Relaxed structures from a DFT study of CH3CHCH adsorbed on Ni-terminated δ-Ni2Si(100) (axes b < a < c)

They can include metastable forms and reference structures, such as a clean host or a free molecule. Learned potentials proposed many of the starting structures, and made any amorphous part.

A slab (C3H5Ni48Si24), relaxed in rev-vdW-DF2 with the first 32 atoms held:
80
Lattice="10.2355 0 0 -0.551 10.2207 0 0 0 25" pbc="T T F"
Ni 0.311 1.679 6
Ni 7.85 4.234 6
Ni 5.154 6.789 6
Ni 2.457 9.344 6
Ni 4.737 0.949 6.646
Ni 2.041 3.504 6.646
Ni 9.58 6.059 6.646
Ni 6.883 8.614 6.646
Si 9.008 0.055 6.872
Si 6.311 2.61 6.872
Si 3.615 5.165 6.872
Si 0.918 7.72 6.872
Si 2.542 1.332 7.232
Si -0.155 3.887 7.232
Si 7.384 6.443 7.232
Si 4.687 8.998 7.232
Ni 8.507 2.226 7.459
Ni 5.81 4.782 7.459
Ni 3.114 7.337 7.459
Ni 0.417 9.892 7.459
Ni 6.777 0.401 8.104
Ni 4.081 2.956 8.104
Ni 1.384 5.511 8.104
Ni 8.923 8.067 8.104
Ni 0.762 2.154 8.508
Ni 8.3 4.709 8.508
Ni 5.604 7.264 8.508
Ni 2.907 9.819 8.508
Ni 9.268 0.329 9.154
Ni 6.571 2.884 9.154
Ni 3.874 5.439 9.154
Ni 1.178 7.994 9.154
Si 4.997 1.217 9.332
Si 2.297 3.781 9.343
Si 9.841 6.33 9.345
Si 7.136 8.888 9.325
Si 8.728 2.463 9.793
Si 6.028 5.028 9.793
Si 3.334 7.572 9.782
Si 0.653 10.124 9.792
Ni 2.774 1.583 9.906
Ni 0.069 4.126 9.922
Ni 7.62 6.687 9.907
Ni 4.922 9.246 9.957
Ni 4.495 3.391 10.534
Ni 1.777 5.929 10.523
Ni 9.342 8.5 10.533
Ni 7.194 0.841 10.57
Ni 0.35 1.703 11.04
Ni 7.871 4.276 11.042
Ni 5.193 6.862 11.062
Ni 2.527 9.398 11.062
Ni 6.861 8.627 11.54
Ni 4.754 0.926 11.557
Ni 2.009 3.468 11.57
Ni 9.54 6.032 11.575
Si 2.551 1.303 12.229
Ni 8.488 2.207 12.221
Ni 5.765 4.769 12.215
Si 7.348 6.45 12.229
Ni 3.037 7.268 12.165
Ni 0.411 9.848 12.217
Si 8.423 10.219 12.208
Si 6.258 2.566 12.257
Si -0.179 3.865 12.251
Si 3.529 5.08 12.287
Si 0.824 7.628 12.304
Si 4.611 8.934 12.324
Ni 4.045 2.918 12.883
Ni 1.329 5.453 12.901
Ni 8.87 8.041 12.887
Ni 6.806 0.404 12.976
C 5.25 9.226 14.073
H 5.883 8.425 14.48
H 4.889 0.885 14.58
C 5.716 0.197 14.794
C 6.425 0.423 16.098
H 6.771 1.463 16.185
H 6.743 9.979 16.208
H 5.739 0.24 16.944

A slab (C3H5Ni48Si24), relaxed in rev-vdW-DF2 with the first 32 atoms held:
80
Lattice="10.2355 0 0 -0.551 10.2207 0 0 0 25" pbc="T T F"
Ni 0.311 1.679 6
Ni 7.85 4.234 6
Ni 5.154 6.789 6
Ni 2.457 9.344 6
Ni 4.737 0.949 6.646
Ni 2.041 3.504 6.646
Ni 9.58 6.059 6.646
Ni 6.883 8.614 6.646
Si 9.008 0.055 6.872
Si 6.311 2.61 6.872
Si 3.615 5.165 6.872
Si 0.918 7.72 6.872
Si 2.542 1.332 7.232
Si -0.155 3.887 7.232
Si 7.384 6.443 7.232
Si 4.687 8.998 7.232
Ni 8.507 2.226 7.459
Ni 5.81 4.782 7.459
Ni 3.114 7.337 7.459
Ni 0.417 9.892 7.459
Ni 6.777 0.401 8.104
Ni 4.081 2.956 8.104
Ni 1.384 5.511 8.104
Ni 8.923 8.067 8.104
Ni 0.762 2.154 8.508
Ni 8.3 4.709 8.508
Ni 5.604 7.264 8.508
Ni 2.907 9.819 8.508
Ni 9.268 0.329 9.154
Ni 6.571 2.884 9.154
Ni 3.874 5.439 9.154
Ni 1.178 7.994 9.154
Si 4.986 1.217 9.245
Si 2.296 3.782 9.372
Si 9.84 6.333 9.352
Si 7.151 8.883 9.366
Si 8.738 2.461 9.784
Si 6.039 5.025 9.777
Si 3.336 7.567 9.795
Si 0.636 10.127 9.799
Ni 2.765 1.579 9.91
Ni 0.082 4.133 9.943
Ni 7.619 6.69 9.943
Ni 4.924 9.24 9.89
Ni 4.474 3.419 10.543
Ni 1.802 5.946 10.541
Ni 9.334 8.508 10.543
Ni 7.213 0.814 10.568
Ni 0.364 1.74 11.034
Ni 5.208 6.84 11.026
Ni 7.899 4.277 11.053
Ni 2.466 9.35 11.083
Ni 4.702 0.92 11.419
Ni 2.068 3.446 11.625
Ni 9.572 6.046 11.584
Ni 6.839 8.623 11.616
Si 6.287 2.574 11.992
Si 2.538 1.283 12.242
Ni 8.504 2.188 12.222
Ni 5.782 4.776 12.202
Ni 3.107 7.261 12.23
Si 4.65 8.967 12.193
Ni 0.343 9.882 12.229
Si -0.154 3.872 12.27
Si 3.549 5.028 12.33
Si 7.377 6.438 12.272
Si 0.87 7.666 12.286
Si 8.323 10.195 12.351
Ni 1.35 5.474 12.909
Ni 8.895 8.027 12.912
Ni 6.576 0.454 12.987
Ni 4.198 2.759 12.98
C 5.471 1.855 14.166
H 3.903 10.204 14.499
C 5.364 0.558 14.705
H 6.212 2.502 14.664
C 6.11 0.129 15.942
H 5.812 9.279 15.902
H 7.04 0.701 16.074
H 5.481 0.28 16.836

A slab (C3H5Ni48Si24), relaxed in rev-vdW-DF2 with the first 32 atoms held:
80
Lattice="10.2355 0 0 -0.551 10.2207 0 0 0 25" pbc="T T F"
Ni 0.311 1.679 6
Ni 7.85 4.234 6
Ni 5.154 6.789 6
Ni 2.457 9.344 6
Ni 4.737 0.949 6.646
Ni 2.041 3.504 6.646
Ni 9.58 6.059 6.646
Ni 6.883 8.614 6.646
Si 9.008 0.055 6.872
Si 6.311 2.61 6.872
Si 3.615 5.165 6.872
Si 0.918 7.72 6.872
Si 2.542 1.332 7.232
Si -0.155 3.887 7.232
Si 7.384 6.443 7.232
Si 4.687 8.998 7.232
Ni 8.507 2.226 7.459
Ni 5.81 4.782 7.459
Ni 3.114 7.337 7.459
Ni 0.417 9.892 7.459
Ni 6.777 0.401 8.104
Ni 4.081 2.956 8.104
Ni 1.384 5.511 8.104
Ni 8.923 8.067 8.104
Ni 0.762 2.154 8.508
Ni 8.3 4.709 8.508
Ni 5.604 7.264 8.508
Ni 2.907 9.819 8.508
Ni 9.268 0.329 9.154
Ni 6.571 2.884 9.154
Ni 3.874 5.439 9.154
Ni 1.178 7.994 9.154
Si 2.303 3.768 9.34
Si 9.84 6.334 9.348
Si 7.144 8.89 9.347
Si 4.988 1.226 9.361
Si 8.738 2.458 9.791
Si 6.044 5.027 9.785
Si 3.339 7.583 9.785
Si 0.652 10.138 9.778
Ni 0.079 4.129 9.92
Ni 7.627 6.7 9.925
Ni 4.922 9.246 9.924
Ni 2.77 1.575 9.977
Ni 7.167 0.849 10.534
Ni 4.502 3.392 10.527
Ni 1.809 5.93 10.523
Ni 9.386 8.566 10.585
Ni 0.368 1.678 11.028
Ni 7.882 4.247 11.039
Ni 5.18 6.825 11.037
Ni 2.467 9.406 11.029
Ni 4.706 0.927 11.609
Ni 2.034 3.495 11.58
Ni 9.533 5.992 11.57
Ni 6.837 8.578 11.572
Ni 8.499 2.172 12.202
Ni 5.788 4.755 12.197
Ni 3.066 7.324 12.183
Si 0.821 7.612 12.166
Si 8.364 10.173 12.233
Si 6.279 2.538 12.294
Si -0.15 3.834 12.258
Si 3.551 5.132 12.297
Si 7.347 6.407 12.253
Si 4.647 8.988 12.263
Si 2.569 1.386 12.36
Ni 0.348 9.81 12.42
Ni 6.745 0.35 12.902
Ni 4.115 2.996 12.886
Ni 1.336 5.481 12.887
Ni 8.842 7.965 12.903
C 1.658 0.803 13.884
H 2.06 9.133 14.239
H 0.907 1.5 14.281
C 1.173 9.748 14.437
H 0.082 8.241 15.541
C 0.328 9.313 15.6
H 9.629 9.889 15.659
H 0.884 9.461 16.543

A slab (C3H5Ni48Si24), relaxed in rev-vdW-DF2 with the first 32 atoms held:
80
Lattice="10.2355 0 0 -0.551 10.2207 0 0 0 25" pbc="T T F"
Ni 0.311 1.679 6
Ni 7.85 4.234 6
Ni 5.154 6.789 6
Ni 2.457 9.344 6
Ni 4.737 0.949 6.646
Ni 2.041 3.504 6.646
Ni 9.58 6.059 6.646
Ni 6.883 8.614 6.646
Si 9.008 0.055 6.872
Si 6.311 2.61 6.872
Si 3.615 5.165 6.872
Si 0.918 7.72 6.872
Si 2.542 1.332 7.232
Si -0.155 3.887 7.232
Si 7.384 6.443 7.232
Si 4.687 8.998 7.232
Ni 8.507 2.226 7.459
Ni 5.81 4.782 7.459
Ni 3.114 7.337 7.459
Ni 0.417 9.892 7.459
Ni 6.777 0.401 8.104
Ni 4.081 2.956 8.104
Ni 1.384 5.511 8.104
Ni 8.923 8.067 8.104
Ni 0.762 2.154 8.508
Ni 8.3 4.709 8.508
Ni 5.604 7.264 8.508
Ni 2.907 9.819 8.508
Ni 9.268 0.329 9.154
Ni 6.571 2.884 9.154
Ni 3.874 5.439 9.154
Ni 1.178 7.994 9.154
Si 4.994 1.229 9.339
Si 2.303 3.774 9.342
Si 9.831 6.332 9.324
Si 7.144 8.879 9.321
Si 8.722 2.473 9.796
Si 6.033 5.015 9.783
Si 3.348 7.569 9.791
Si 0.638 10.129 9.792
Ni 2.768 1.571 9.921
Ni 0.081 4.132 9.905
Ni 4.92 9.252 9.889
Ni 7.617 6.687 9.964
Ni 7.192 0.83 10.545
Ni 4.477 3.377 10.526
Ni 1.799 5.944 10.532
Ni 9.34 8.504 10.572
Ni 0.335 1.721 11.04
Ni 2.496 9.37 11.037
Ni 7.892 4.308 11.07
Ni 5.219 6.837 11.061
Ni 9.55 6.072 11.539
Ni 6.897 8.586 11.545
Ni 4.711 0.918 11.566
Ni 2.008 3.475 11.572
Si 8.959 0.002 12.223
Si 2.523 1.312 12.25
Ni 8.465 2.208 12.217
Si -0.187 3.89 12.223
Ni 5.745 4.714 12.172
Ni 3.103 7.29 12.217
Si 0.885 7.665 12.203
Si 4.682 8.967 12.193
Ni 0.404 9.876 12.227
Si 6.23 2.519 12.304
Si 3.53 5.072 12.3
Si 7.286 6.411 12.361
Ni 6.74 0.343 12.89
Ni 4.031 2.899 12.903
Ni 1.336 5.482 12.879
Ni 8.973 8.072 12.985
C 8.019 6.653 14.086
H 8.679 5.813 14.343
H 6.306 8.892 14.48
C 8.139 7.787 14.907
C 7.088 8.808 15.256
H 7.529 9.799 15.439
H 8.908 7.703 15.688
H 6.584 8.501 16.191

A slab (C3H5Ni48Si24), relaxed in rev-vdW-DF2 with the first 32 atoms held:
80
Lattice="10.2355 0 0 -0.551 10.2207 0 0 0 25" pbc="T T F"
Ni 0.311 1.679 6
Ni 7.85 4.234 6
Ni 5.154 6.789 6
Ni 2.457 9.344 6
Ni 4.737 0.949 6.646
Ni 2.041 3.504 6.646
Ni 9.58 6.059 6.646
Ni 6.883 8.614 6.646
Si 9.008 0.055 6.872
Si 6.311 2.61 6.872
Si 3.615 5.165 6.872
Si 0.918 7.72 6.872
Si 2.542 1.332 7.232
Si -0.155 3.887 7.232
Si 7.384 6.443 7.232
Si 4.687 8.998 7.232
Ni 8.507 2.226 7.459
Ni 5.81 4.782 7.459
Ni 3.114 7.337 7.459
Ni 0.417 9.892 7.459
Ni 6.777 0.401 8.104
Ni 4.081 2.956 8.104
Ni 1.384 5.511 8.104
Ni 8.923 8.067 8.104
Ni 0.762 2.154 8.508
Ni 8.3 4.709 8.508
Ni 5.604 7.264 8.508
Ni 2.907 9.819 8.508
Ni 9.268 0.329 9.154
Ni 6.571 2.884 9.154
Ni 3.874 5.439 9.154
Ni 1.178 7.994 9.154
Si 9.828 6.322 9.242
Si 4.998 1.224 9.353
Si 2.307 3.771 9.369
Si 7.136 8.895 9.368
Si 8.729 2.457 9.798
Si 6.025 5.018 9.8
Si 3.348 7.575 9.778
Si 0.64 10.14 9.78
Ni 2.778 1.581 9.938
Ni 0.079 4.128 9.901
Ni 7.609 6.689 9.902
Ni 4.923 9.248 9.94
Ni 7.196 0.834 10.544
Ni 4.491 3.397 10.543
Ni 1.842 5.907 10.554
Ni 9.3 8.539 10.555
Ni 0.37 1.732 11.029
Ni 5.201 6.856 11.033
Ni 2.511 9.405 11.04
Ni 7.846 4.235 11.091
Ni 9.54 6.031 11.419
Ni 4.73 0.946 11.584
Ni 1.985 3.52 11.622
Ni 6.9 8.565 11.622
Si 0.917 7.719 11.86
Ni 8.5 2.142 12.232
Si -0.207 3.859 12.209
Ni 5.719 4.782 12.235
Si 7.365 6.397 12.22
Ni 3.109 7.309 12.219
Ni 0.389 9.893 12.218
Si 2.534 1.336 12.27
Si 6.264 2.569 12.287
Si 4.687 8.992 12.27
Si 3.454 5.093 12.367
Si 8.387 10.13 12.376
Ni 6.738 0.373 12.913
Ni 4.047 2.925 12.911
Ni 1.091 5.639 12.976
Ni 9.044 7.877 12.964
C -0.239 6.383 14.182
H 9.226 5.691 14.553
H 0.666 8.275 14.689
C -0.196 7.613 14.84
C 9.199 7.928 16.048
H 8.889 8.984 16.049
H 8.299 7.298 16.088
H 9.78 7.761 16.971
